Relaxed point defects in Cu11Sn5InMg2BeTe20 (P1)

Each is one defect in a periodic cell, named by the atoms that it adds and removes. Nearby atoms may have rearranged, and its site needn't be the most stable one. Unless it was free, the lattice is the bulk crystal's, which may come from another functional.

One interstitial H atom (BeCu11HInMg2Sn5Te20), relaxed in r2SCAN+rVV10 with the lattice free:
41
Lattice="6.8743 6.8476 -6.1371 6.8729 6.854 6.1434 6.8916 -6.8712 -6.1446" pbc="T T T"
Mg 11.036 1.401 -9.177
Cu 15.232 2.669 -9.188
Te 10.329 -3.266 -7.749
Te 13.213 2.219 -7.655
Te 8.934 0.458 -7.63
Sn 8.183 2.765 -6.212
Cu 12.364 4.112 -6.151
Sn 16.617 5.46 -6.213
Cu 9.704 -1.447 -6.065
Sn 13.788 0.015 -6.002
Te 14.195 5.058 -4.665
Te 8.708 7.573 -4.651
Te 6.004 2.128 -4.562
Te 10.506 3.259 -4.613
Te 18.801 6.125 -4.56
Te 7.771 -2.176 -4.544
Te 11.583 -0.823 -4.419
H 14.876 3.726 -3.743
Cu 5.471 4.122 -3.054
In 9.636 5.444 -3.062
Mg 6.87 -0.027 -3.042
Cu 11.003 1.275 -3.048
Cu 13.788 6.968 -3.026
Cu 15.285 2.394 -2.733
Te 10.472 10.142 -1.758
Te 13.069 1.892 -1.668
Te 4.685 -0.831 -1.528
Te 8.981 0.91 -1.509
Te 7.448 4.612 -1.498
Te 11.797 6.368 -1.512
Cu 13.716 -0.043 -0.125
Sn 4.18 1.457 0.045
Sn 12.423 4.038 0.009
Cu 11.002 8.317 -0.032
Cu 8.253 2.776 0.105
Te 10.162 3.571 1.61
Te 9.143 7.668 1.61
Te 6.348 2.214 1.738
Be 5.517 4.131 3.067
Cu 9.549 5.602 3.057
Te 7.445 4.945 4.387
